Relaxed structures: In0.8125Ga0.1875As/In0.8125Ga0.1875As0.875Sb0.125 on In0.875Al0.125As(001)

Each layer is strained to the substrate's lattice, and an alloy is one quasirandom cell.

Bulk In0.8125Ga0.1875As0.875Sb0.125, strained in its (001) plane (14 As, 3 Ga, 13 In and 2 Sb atoms), relaxed in r2SCAN+rVV10:
32
Lattice="8.5334 0 0 0 8.5334 0 0 0 12.183" pbc="T T T"
In 0.03 4.326 0.808
In 4.235 4.313 0.782
In 0.018 8.473 0.789
In 4.246 8.487 0.763
As 2.15 4.35 2.343
As 6.382 4.359 2.315
As 2.149 8.448 2.345
As 6.381 8.441 2.313
Ga 2.217 6.384 3.707
Ga 6.307 6.401 3.713
In 2.136 2.146 3.784
In 6.395 2.132 3.805
Sb 0.007 6.385 5.143
As 4.249 6.377 5.127
As 0.025 2.161 5.329
As 4.241 2.151 5.329
In 4.16 8.474 6.738
In 0.123 0.035 6.833
In 4.241 4.32 6.825
In 0.019 4.246 6.919
Sb 6.383 0.014 8.369
As 6.375 4.258 8.378
As 2.153 4.357 8.465
As 2.165 8.437 8.469
In 2.147 2.134 9.93
Ga 2.137 6.391 9.895
In 6.388 2.219 10.019
In 6.404 6.318 9.971
As 0.118 6.386 11.355
As 4.154 6.386 11.351
As 0.021 2.146 11.511
As 4.244 2.146 11.509

A superlattice of the two layers (45 As, 10 Ga, 38 In and 3 Sb atoms), relaxed in r2SCAN:
96
Lattice="8.5334 0 0 0 8.5334 0 0 0 36.1869" pbc="T T T"
In 8.503 4.248 0.749
Ga 4.299 4.322 0.666
In 4.299 8.481 0.675
In 8.493 0.014 0.819
As 2.254 4.282 2.082
As 2.178 0.002 2.22
As 6.282 4.376 2.195
As 6.343 8.43 2.337
In 2.204 2.184 3.677
In 6.335 2.176 3.693
In 2.172 6.364 3.688
Ga 6.35 6.361 3.709
As 0.007 2.144 5.128
As 8.436 6.386 5.07
As 4.353 6.304 5.201
As 4.265 2.236 5.299
In 8.519 4.28 6.645
In 8.514 8.518 6.648
Ga 4.285 4.29 6.666
In 4.281 8.514 6.677
As 2.232 4.285 8.066
As 6.304 4.271 8.094
As 6.394 0.002 8.217
As 2.136 8.529 8.189
In 2.177 2.182 9.68
In 6.36 2.18 9.688
In 2.175 6.363 9.68
In 6.358 6.36 9.689
As 0.002 6.377 11.149
As 8.527 2.158 11.167
As 4.278 2.238 11.302
As 4.264 6.301 11.288
Ga 4.279 4.28 12.731
In 8.516 4.28 12.713
In 4.279 8.528 12.724
In 8.512 8.522 12.665
As 2.224 4.257 14.121
As 2.111 0.016 14.192
As 6.308 4.348 14.194
As 6.413 8.448 14.26
Ga 6.377 6.385 15.636
In 6.397 2.146 15.693
In 2.134 2.155 15.71
In 2.143 6.384 15.662
As 4.373 6.406 17.088
As 8.416 6.377 17.062
As 4.273 2.125 17.227
As 8.523 2.144 17.249
In 4.308 4.306 18.679
In 8.485 4.33 18.717
In 4.294 8.491 18.697
In 8.5 8.46 18.694
As 2.15 4.369 20.172
As 2.141 8.428 20.211
As 6.376 4.337 20.3
As 6.386 8.457 20.289
In 2.131 2.155 21.641
Ga 2.216 6.374 21.596
Ga 6.303 6.4 21.661
In 6.397 2.126 21.787
Sb 0.019 6.379 23.062
As 4.232 6.374 23.052
As 4.206 2.15 23.247
As 0.057 2.162 23.252
In 4.149 8.473 24.663
In 0.135 0.031 24.754
In 0.027 4.246 24.846
In 4.231 4.316 24.755
Sb 6.385 0.013 26.288
As 6.378 4.255 26.305
As 2.15 4.357 26.403
As 2.164 8.434 26.403
Ga 2.136 6.391 27.83
In 2.142 2.13 27.863
In 6.407 6.319 27.906
In 6.393 2.216 27.954
As 0.125 6.39 29.303
As 4.149 6.381 29.287
As 4.241 2.148 29.435
As 0.026 2.137 29.458
In 0.053 4.323 30.934
In 4.214 4.308 30.906
In 0.032 8.47 30.942
In 4.241 8.488 30.873
As 6.383 4.363 32.397
As 6.362 8.431 32.429
As 2.152 4.335 32.516
As 2.18 8.457 32.504
Ga 6.291 6.379 33.821
In 6.381 2.148 33.877
Ga 2.252 6.389 33.87
In 2.158 2.134 33.998
Sb 8.524 6.419 35.233
As 4.287 6.311 35.308
As 8.492 2.111 35.443
As 4.316 2.232 35.513
